Relaxed structures from a DFT study of the threading edge (a-type) dislocation in GaN (P63mc)

They can include metastable forms and reference structures, such as a clean host or a free molecule. Learned potentials proposed many of the starting structures, and made any amorphous part.

A clean dipole's atoms and cell (170 Ga and 170 N atoms), relaxed in r2SCAN:
340
Lattice="27.1103 0 -0.0002 1.508 27.6536 -0.0001 0 0 5.1837" pbc="T T T"
Ga 22.862 1.602 0.007
Ga 26.25 1.753 0.015
Ga 2.554 1.936 0.013
Ga 21.164 4.28 0.002
Ga 24.467 4.353 0.015
Ga 0.707 4.509 0.026
Ga 4.116 4.738 0.045
Ga 22.722 7.035 0.014
Ga 25.915 7.146 0.03
Ga 21.074 9.773 0.012
Ga 24.166 9.85 0.031
Ga 27.196 10.046 0.049
Ga 5.993 10.579 0.007
Ga 19.52 12.545 0.004
Ga 22.581 12.565 0.028
Ga 25.59 12.766 0.04
Ga 1.443 13.056 0.043
Ga 4.449 13.269 0.03
Ga 21.041 15.257 0.019
Ga 24.023 15.465 0.047
Ga 26.984 15.768 0.045
Ga 2.893 15.976 0.034
Ga 5.968 16.058 0.014
Ga 1.271 18.686 0.041
Ga 4.376 18.798 0.021
Ga 7.506 18.818 0.003
Ga 26.507 21.336 0.043
Ga 2.652 21.491 0.022
Ga 5.89 21.56 0.007
Ga 24.546 23.918 0.031
Ga 27.949 24.104 0.021
Ga 4.193 24.245 0.009
Ga 22.719 26.497 0.001
Ga 26.14 26.667 0.015
Ga 2.438 26.845 0.012
Ga 5.831 26.996 0
Ga 1.954 7.353 0.063
Ga 4.929 7.718 0.14
Ga 3.017 10.371 0.062
Ga 22.437 18.11 0.09
Ga 25.338 18.479 0.068
Ga 23.238 21.131 0.115
N 18.568 21.181 1.806
N 16.195 1.588 1.947
N 12.819 1.746 1.938
N 9.424 1.915 1.939
N 17.885 4.279 1.949
N 14.589 4.371 1.936
N 11.245 4.534 1.922
N 7.82 4.696 1.899
N 16.326 7.075 1.938
N 13.125 7.213 1.921
N 9.91 7.417 1.877
N 17.979 9.816 1.939
N 14.907 9.955 1.925
N 11.878 10.148 1.909
N 8.947 10.432 1.891
N 5.95 10.648 1.922
N 19.528 12.561 1.939
N 16.503 12.703 1.925
N 13.509 12.919 1.92
N 10.534 13.143 1.918
N 7.519 13.314 1.931
N 21.043 15.291 1.939
N 18.046 15.423 1.917
N 15.083 15.687 1.917
N 12.087 15.885 1.922
N 9.054 16.034 1.934
N 19.572 18.069 1.888
N 16.693 18.44 1.891
N 13.683 18.625 1.914
N 7.506 18.824 1.948
N 10.62 18.76 1.931
Ga 20.012 19.968 1.942
N 15.495 21.3 1.903
N 12.315 21.45 1.928
N 9.111 21.539 1.945
N 17.507 23.897 1.925
N 14.134 24.064 1.93
N 10.804 24.212 1.943
N 15.937 26.642 1.94
N 12.552 26.813 1.941
N 19.525 1.531 1.958
N 22.86 1.574 1.972
N 26.252 1.725 1.979
N 2.557 1.911 1.98
N 5.99 2.087 1.965
N 21.167 4.264 1.964
N 24.475 4.335 1.979
N 0.726 4.495 1.995
N 4.157 4.72 2.018
N 19.527 7.01 1.953
N 22.735 7.031 1.97
N 25.955 7.144 1.989
N 2.081 7.361 2.023
N 21.079 9.78 1.956
N 24.171 9.86 1.974
N 27.209 10.056 1.991
N 3.023 10.376 1.992
N 22.577 12.583 1.962
N 25.582 12.78 1.979
N 1.431 13.069 1.981
N 4.43 13.296 1.962
N 24.022 15.482 1.979
N 26.975 15.786 1.985
N 2.881 15.993 1.972
N 5.965 16.071 1.953
N 22.481 18.156 2.001
N 25.362 18.5 2.003
N 1.279 18.698 1.981
N 4.378 18.804 1.965
N 23.424 21.149 2.045
N 26.569 21.339 1.993
N 2.67 21.484 1.975
N 5.893 21.553 1.96
N 21.033 23.638 1.97
N 24.556 23.894 1.995
N 27.955 24.081 1.982
N 4.193 24.225 1.97
N 7.502 24.27 1.957
N 19.351 26.464 1.953
N 22.715 26.461 1.972
N 26.14 26.636 1.979
N 2.437 26.815 1.976
N 5.825 26.969 1.968
N 9.175 26.969 1.953
N 5.183 7.78 2.098
Ga 8.216 6.516 2.425
Ga 11.454 6.377 2.544
N 6.665 7.768 2.462
Ga 10.29 9.247 2.549
Ga 17.007 20.263 2.514
Ga 19.157 22.914 2.523
Ga 15.763 23.119 2.542
Ga 17.852 0.673 2.577
Ga 21.194 0.671 2.592
Ga 14.472 0.828 2.569
Ga 24.587 0.822 2.604
Ga 0.886 0.999 2.607
Ga 11.088 1 2.568
Ga 4.306 1.17 2.593
Ga 7.68 1.172 2.574
Ga 16.218 3.438 2.574
Ga 19.522 3.38 2.588
Ga 22.832 3.421 2.601
Ga 12.883 3.588 2.561
Ga 26.186 3.563 2.613
Ga 2.479 3.748 2.623
Ga 9.507 3.76 2.554
Ga 5.983 3.966 2.587
Ga 17.909 6.122 2.583
Ga 21.135 6.107 2.599
Ga 14.686 6.217 2.566
Ga 24.373 6.175 2.614
Ga 0.518 6.33 2.635
Ga 19.519 8.848 2.595
Ga 16.401 8.916 2.579
Ga 22.649 8.868 2.613
Ga 25.754 8.98 2.633
Ga 13.322 9.057 2.563
Ga 7.377 9.614 2.552
Ga 17.978 11.649 2.586
Ga 21.057 11.608 2.606
Ga 24.132 11.69 2.626
Ga 14.943 11.798 2.572
Ga 27.151 11.899 2.637
Ga 11.946 11.999 2.565
Ga 3.002 12.202 2.639
Ga 8.977 12.25 2.578
Ga 5.984 12.41 2.611
Ga 19.51 14.378 2.591
Ga 22.576 14.397 2.622
Ga 16.496 14.537 2.571
Ga 25.582 14.61 2.634
Ga 13.524 14.768 2.567
Ga 1.435 14.901 2.632
Ga 10.531 14.975 2.576
Ga 4.444 15.102 2.62
Ga 7.506 15.121 2.596
Ga 21.032 17.087 2.599
Ga 18.05 17.249 2.556
Ga 15.131 17.536 2.555
Ga 26.939 17.621 2.64
Ga 12.116 17.723 2.569
Ga 2.859 17.816 2.623
Ga 5.951 17.893 2.604
Ga 9.052 17.859 2.586
Ga 13.864 20.457 2.552
Ga 28.22 20.521 2.622
Ga 4.303 20.631 2.606
Ga 10.692 20.591 2.572
Ga 7.502 20.653 2.59
Ga 22.909 22.929 2.637
Ga 26.318 23.157 2.618
Ga 2.558 23.314 2.606
Ga 12.432 23.281 2.563
Ga 5.861 23.387 2.594
Ga 9.142 23.374 2.579
Ga 21.028 25.544 2.579
Ga 17.596 25.724 2.563
Ga 24.471 25.731 2.604
Ga 14.205 25.897 2.564
Ga 27.885 25.913 2.607
Ga 4.163 26.064 2.598
Ga 7.503 26.113 2.585
Ga 10.835 26.054 2.572
Ga 3.787 6.535 2.707
Ga 1.687 9.187 2.66
Ga 4.588 9.557 2.682
Ga 24.008 17.295 2.654
Ga 22.096 19.949 2.732
Ga 25.071 20.313 2.655
N 8.457 6.486 4.398
N 17.85 0.698 4.545
N 14.473 0.853 4.533
N 11.088 1.024 4.532
N 7.674 1.203 4.545
N 19.523 3.396 4.549
N 16.221 3.454 4.535
N 12.891 3.603 4.522
N 9.519 3.77 4.517
N 17.914 6.127 4.537
N 14.71 6.217 4.52
N 11.53 6.367 4.495
Ga 7.013 7.698 4.534
N 19.519 8.843 4.54
N 16.405 8.906 4.523
N 13.342 9.042 4.506
N 10.332 9.227 4.483
N 7.453 9.598 4.479
N 17.971 11.633 4.526
N 21.06 11.595 4.545
N 14.938 11.782 4.514
N 11.942 11.98 4.509
N 8.979 12.244 4.509
N 5.982 12.375 4.531
N 19.506 14.352 4.523
N 16.491 14.523 4.51
N 13.516 14.748 4.512
N 10.522 14.963 4.517
N 7.497 15.106 4.531
N 21.076 17.018 4.514
N 18.078 17.235 4.482
N 15.147 17.519 4.501
N 12.118 17.712 4.516
N 5.946 17.887 4.548
N 9.046 17.85 4.531
N 17.116 20.25 4.469
N 13.9 20.454 4.513
N 10.7 20.592 4.53
N 7.498 20.657 4.545
N 19.205 22.97 4.491
N 15.78 23.133 4.514
N 12.436 23.295 4.528
N 9.14 23.388 4.541
N 17.601 25.751 4.531
N 14.206 25.921 4.529
N 10.83 26.079 4.538
N 21.2 0.697 4.56
N 24.588 0.851 4.568
N 0.885 1.031 4.571
N 4.31 1.206 4.564
N 22.832 3.442 4.562
N 26.18 3.586 4.574
N 2.469 3.773 4.587
N 5.992 4.029 4.562
N 21.132 6.114 4.552
N 24.355 6.182 4.567
N 0.456 6.327 4.585
N 3.601 6.518 4.637
N 22.647 8.863 4.557
N 25.746 8.969 4.573
N 1.663 9.167 4.595
N 4.544 9.51 4.593
N 24.144 11.673 4.564
N 27.161 11.881 4.577
N 3.003 12.185 4.571
N 22.596 14.37 4.553
N 25.594 14.597 4.573
N 1.443 14.887 4.571
N 4.449 15.084 4.554
N 24.002 17.291 4.583
N 26.926 17.611 4.583
N 2.854 17.807 4.566
N 24.944 20.306 4.615
N 28.181 20.522 4.581
N 4.29 20.636 4.562
N 22.868 22.947 4.609
N 26.299 23.171 4.587
N 2.551 23.332 4.57
N 5.858 23.402 4.555
N 21.035 25.58 4.557
N 24.468 25.755 4.572
N 27.883 25.941 4.571
N 4.165 26.093 4.564
N 7.5 26.136 4.55
N 21.842 19.886 4.69
Ga 18.809 21.15 5.017
Ga 11.262 4.548 5.134
Ga 7.869 4.753 5.115
Ga 13.161 7.21 5.144
Ga 10.019 7.403 5.106
Ga 11.895 10.13 5.147
Ga 8.975 10.418 5.148
Ga 19.649 18.052 5.144
Ga 16.735 18.419 5.141
N 20.36 19.899 5.054
Ga 15.572 21.29 5.136
Ga 17.518 23.907 5.146
Ga 16.19 1.613 5.164
Ga 19.523 1.553 5.177
Ga 12.82 1.77 5.156
Ga 9.429 1.943 5.155
Ga 5.997 2.123 5.171
Ga 17.883 4.293 5.171
Ga 14.593 4.386 5.155
Ga 19.523 7.014 5.181
Ga 16.333 7.076 5.164
Ga 17.974 9.808 5.177
Ga 14.909 9.944 5.161
Ga 16.495 12.692 5.168
Ga 13.501 12.899 5.159
Ga 10.529 13.13 5.163
Ga 7.515 13.289 5.183
Ga 18.048 15.416 5.17
Ga 15.079 15.668 5.157
Ga 12.082 15.869 5.164
Ga 9.047 16.018 5.178
Ga 13.703 18.61 5.155
Ga 10.624 18.75 5.171
Ga 9.116 21.544 5.175
Ga 12.339 21.45 5.158
Ga 21.042 23.701 5.179
Ga 14.143 24.079 5.153
Ga 10.807 24.229 5.165
Ga 7.503 24.287 5.179
Ga 19.345 26.494 5.165
Ga 15.938 26.667 5.16
Ga 12.553 26.839 5.161
Ga 9.173 26.994 5.169

A clean dipole's atoms and cell (170 Ga and 170 N atoms), relaxed in r2SCAN:
340
Lattice="27.1075 0 -0.0625 1.5095 27.6526 0.0109 0 0 5.1837" pbc="T T T"
Ga 24.975 1.593 -0.052
Ga 1.256 1.744 0.009
Ga 4.67 1.926 0
Ga 23.277 4.27 -0.05
Ga 26.58 4.343 -0.047
Ga 2.823 4.5 0.019
Ga 6.231 4.728 0.032
Ga 24.836 7.026 -0.044
Ga 0.921 7.136 0.026
Ga 23.189 9.764 -0.041
Ga 26.28 9.841 -0.035
Ga 2.202 10.036 0.038
Ga 5.133 10.361 0.048
Ga 8.109 10.569 -0.008
Ga 21.634 12.535 -0.04
Ga 24.694 12.557 -0.038
Ga 27.703 12.757 -0.037
Ga 3.558 13.046 0.026
Ga 6.565 13.259 0.014
Ga 23.153 15.248 -0.041
Ga 26.134 15.458 -0.041
Ga 1.988 15.758 0.02
Ga 5.008 15.966 0.015
Ga 8.083 16.048 -0.001
Ga 24.531 18.102 -0.044
Ga 18.85 18.408 -0.033
Ga 27.441 18.469 -0.04
Ga 3.382 18.676 0.015
Ga 6.49 18.787 0.004
Ga 9.621 18.807 -0.009
Ga 20.967 21.102 -0.037
Ga 25.323 21.125 -0.044
Ga 1.505 21.325 0.012
Ga 4.766 21.48 0.005
Ga 8.005 21.549 -0.005
Ga 23.146 23.69 -0.036
Ga 19.643 23.887 -0.032
Ga 26.659 23.906 -0.042
Ga 2.954 24.092 0.01
Ga 6.309 24.234 -0.001
Ga 24.833 26.486 -0.043
Ga 28.254 26.656 -0.045
Ga 4.555 26.834 0.009
Ga 4.07 7.343 0.052
Ga 7.046 7.707 0.126
N 21.637 1.522 1.913
N 18.309 1.577 1.914
N 24.973 1.565 1.914
N 14.935 1.733 1.913
N 11.54 1.904 1.919
N 8.105 2.077 1.948
N 19.997 4.269 1.909
N 23.28 4.255 1.912
N 26.587 4.325 1.917
N 16.703 4.361 1.906
N 13.361 4.523 1.898
N 9.936 4.686 1.88
N 21.639 7 1.907
N 24.848 7.021 1.912
N 18.439 7.065 1.903
N 15.24 7.204 1.894
N 12.025 7.406 1.856
N 20.092 9.807 1.9
N 23.192 9.77 1.903
N 26.284 9.849 1.908
N 17.021 9.947 1.897
N 13.993 10.138 1.888
N 11.062 10.421 1.873
N 8.065 10.637 1.907
N 21.641 12.552 1.895
N 24.688 12.573 1.896
N 18.618 12.697 1.898
N 27.696 12.767 1.903
N 15.624 12.909 1.901
N 12.649 13.133 1.902
N 6.545 13.286 1.945
N 9.634 13.304 1.916
N 23.151 15.284 1.879
N 20.162 15.421 1.892
N 26.137 15.463 1.89
N 17.198 15.678 1.906
N 14.203 15.875 1.911
N 11.169 16.024 1.921
N 8.081 16.061 1.938
N 21.687 18.1 1.87
N 24.602 18.117 1.868
N 18.808 18.432 1.904
N 27.478 18.489 1.895
N 15.799 18.614 1.913
N 12.736 18.75 1.923
N 6.494 18.793 1.948
N 9.622 18.813 1.935
N 20.703 21.145 1.892
N 25.579 21.166 1.885
N 17.607 21.291 1.916
N 14.43 21.439 1.926
N 8.01 21.542 1.948
N 11.227 21.529 1.937
N 23.146 23.63 1.94
N 19.628 23.876 1.932
N 26.671 23.891 1.922
N 16.252 24.051 1.93
N 12.921 24.201 1.938
N 9.619 24.259 1.949
N 21.465 26.452 1.931
N 24.828 26.452 1.928
N 18.055 26.627 1.929
N 28.254 26.628 1.919
N 14.669 26.801 1.933
N 11.292 26.958 1.946
N 1.258 1.717 1.973
N 4.672 1.902 1.968
N 2.841 4.486 1.987
N 6.273 4.709 2.004
N 0.96 7.135 1.984
N 4.197 7.35 2.012
N 2.214 10.045 1.98
N 5.139 10.365 1.977
N 3.546 13.058 1.965
N 1.98 15.774 1.961
N 4.997 15.982 1.953
N 3.396 18.687 1.956
N 1.585 21.333 1.962
N 4.79 21.475 1.957
N 2.962 24.073 1.97
N 6.31 24.215 1.961
N 4.554 26.806 1.972
N 7.942 26.959 1.962
N 7.299 7.77 2.083
Ga 10.331 6.506 2.406
N 8.781 7.757 2.447
Ga 19.966 0.663 2.54
Ga 23.308 0.662 2.539
Ga 16.588 0.816 2.542
Ga 26.701 0.813 2.538
Ga 13.203 0.989 2.546
Ga 18.333 3.428 2.539
Ga 21.635 3.37 2.542
Ga 24.945 3.412 2.544
Ga 14.998 3.577 2.534
Ga 11.623 3.749 2.533
Ga 20.023 6.113 2.543
Ga 23.249 6.097 2.547
Ga 16.801 6.207 2.536
Ga 13.569 6.366 2.52
Ga 21.633 8.839 2.549
Ga 18.516 8.907 2.546
Ga 15.438 9.047 2.539
Ga 12.406 9.236 2.529
Ga 9.492 9.604 2.536
Ga 17.06 11.79 2.548
Ga 14.062 11.988 2.546
Ga 21.626 14.368 2.55
Ga 24.689 14.389 2.55
Ga 23.151 17.081 2.535
Ga 20.172 17.239 2.548
Ga 26.129 17.28 2.545
Ga 22.03 19.925 2.456
Ga 24.256 19.942 2.451
Ga 27.196 20.304 2.541
Ga 25.02 22.922 2.548
Ga 23.146 25.535 2.547
Ga 26.586 25.722 2.546
Ga 3.001 0.989 2.596
Ga 6.422 1.16 2.578
Ga 9.796 1.162 2.555
Ga 1.192 3.553 2.609
Ga 4.595 3.738 2.612
Ga 8.099 3.955 2.571
Ga 26.487 6.166 2.552
Ga 2.634 6.321 2.627
Ga 24.763 8.858 2.554
Ga 0.76 8.971 2.627
Ga 3.803 9.177 2.648
Ga 20.094 11.639 2.55
Ga 23.172 11.598 2.552
Ga 26.245 11.681 2.556
Ga 2.157 11.888 2.623
Ga 5.117 12.191 2.623
Ga 11.092 12.239 2.562
Ga 8.099 12.399 2.595
Ga 18.614 14.53 2.551
Ga 27.697 14.598 2.55
Ga 15.639 14.757 2.553
Ga 3.55 14.891 2.612
Ga 12.646 14.963 2.563
Ga 6.559 15.091 2.603
Ga 9.621 15.11 2.581
Ga 17.246 17.523 2.556
Ga 1.945 17.611 2.609
Ga 14.231 17.711 2.563
Ga 4.974 17.806 2.602
Ga 11.166 17.848 2.574
Ga 8.066 17.882 2.589
Ga 19.099 20.254 2.551
Ga 15.974 20.445 2.556
Ga 3.229 20.51 2.597
Ga 6.42 20.62 2.59
Ga 9.618 20.642 2.579
Ga 12.806 20.58 2.567
Ga 21.274 22.903 2.554
Ga 1.323 23.148 2.599
Ga 17.878 23.11 2.552
Ga 4.674 23.303 2.593
Ga 14.548 23.27 2.561
Ga 7.977 23.376 2.584
Ga 11.258 23.363 2.572
Ga 19.714 25.71 2.554
Ga 2.892 25.903 2.602
Ga 16.322 25.885 2.558
Ga 12.951 26.043 2.566
Ga 6.28 26.053 2.592
Ga 9.619 26.102 2.578
Ga 5.903 6.525 2.694
Ga 6.704 9.546 2.667
N 10.573 6.474 4.379
N 19.963 0.687 4.508
N 23.312 0.688 4.507
N 16.588 0.839 4.506
N 26.7 0.843 4.502
N 13.203 1.013 4.511
N 6.425 1.196 4.549
N 9.789 1.192 4.527
N 18.334 3.443 4.5
N 21.635 3.386 4.503
N 24.944 3.433 4.505
N 15.006 3.591 4.496
N 11.634 3.759 4.496
N 8.108 4.018 4.545
N 20.027 6.117 4.496
N 23.244 6.104 4.5
N 16.824 6.207 4.489
N 26.467 6.172 4.505
N 13.645 6.356 4.471
Ga 9.129 7.687 4.517
N 21.631 8.833 4.494
N 18.518 8.896 4.489
N 24.759 8.853 4.498
N 15.457 9.033 4.481
N 12.447 9.216 4.464
N 9.568 9.587 4.463
N 20.083 11.622 4.489
N 23.171 11.585 4.491
N 26.256 11.664 4.494
N 17.053 11.774 4.49
N 14.057 11.97 4.49
N 11.095 12.233 4.492
N 8.097 12.365 4.515
N 21.614 14.34 4.481
N 24.703 14.361 4.481
N 18.608 14.518 4.49
N 27.705 14.587 4.489
N 15.631 14.739 4.498
N 12.637 14.953 4.504
N 6.564 15.073 4.537
N 9.612 15.095 4.516
N 23.153 17.005 4.452
N 20.198 17.236 4.477
N 26.106 17.279 4.473
N 17.263 17.509 4.501
N 14.234 17.702 4.51
N 4.968 17.797 4.546
N 11.162 17.84 4.52
N 8.061 17.876 4.533
N 22.361 19.849 4.504
N 23.93 19.859 4.501
N 19.249 20.242 4.509
N 27.049 20.295 4.498
N 16.02 20.443 4.517
N 6.405 20.625 4.546
N 9.615 20.646 4.534
N 12.817 20.581 4.524
N 21.323 22.929 4.526
N 24.973 22.949 4.52
N 17.899 23.12 4.522
N 14.554 23.284 4.526
N 7.974 23.391 4.545
N 11.257 23.377 4.534
N 23.146 25.569 4.525
N 19.719 25.73 4.522
N 26.581 25.747 4.514
N 16.323 25.907 4.523
N 9.617 26.124 4.543
N 12.947 26.067 4.532
N 3.001 1.021 4.56
N 1.185 3.576 4.57
N 4.584 3.763 4.576
N 2.571 6.317 4.578
N 5.717 6.507 4.624
N 0.751 8.959 4.567
N 3.778 9.156 4.583
N 6.66 9.5 4.578
N 2.166 11.87 4.563
N 5.118 12.175 4.555
N 3.558 14.876 4.551
N 1.928 17.6 4.551
N 3.183 20.512 4.556
N 1.303 23.162 4.568
N 4.666 23.321 4.557
N 2.889 25.931 4.567
N 6.281 26.082 4.558
Ga 21.636 1.543 5.131
Ga 18.305 1.602 5.131
Ga 14.936 1.758 5.131
Ga 11.545 1.932 5.135
Ga 19.997 4.283 5.131
Ga 16.708 4.375 5.124
Ga 13.378 4.537 5.11
Ga 9.984 4.742 5.096
Ga 21.637 7.004 5.136
Ga 18.448 7.066 5.129
Ga 15.276 7.2 5.117
Ga 12.134 7.393 5.085
Ga 20.088 9.798 5.139
Ga 17.025 9.935 5.134
Ga 14.01 10.12 5.126
Ga 11.091 10.407 5.131
Ga 18.611 12.685 5.141
Ga 15.617 12.888 5.14
Ga 12.645 13.119 5.147
Ga 20.168 15.414 5.143
Ga 17.195 15.657 5.146
Ga 21.763 18.085 5.141
Ga 17.693 21.278 5.149
Ga 21.461 26.484 5.143
Ga 18.056 26.652 5.149
Ga 8.113 2.112 5.155
Ga 9.63 13.278 5.167
Ga 14.197 15.857 5.153
Ga 11.162 16.007 5.165
Ga 15.818 18.598 5.155
Ga 12.739 18.739 5.163
Ga 14.455 21.439 5.157
Ga 11.232 21.533 5.167
Ga 16.26 24.066 5.153
Ga 12.923 24.217 5.16
Ga 9.62 24.275 5.172
Ga 14.67 26.827 5.153
Ga 7.948 26.985 5.178
Ga 11.29 26.982 5.162
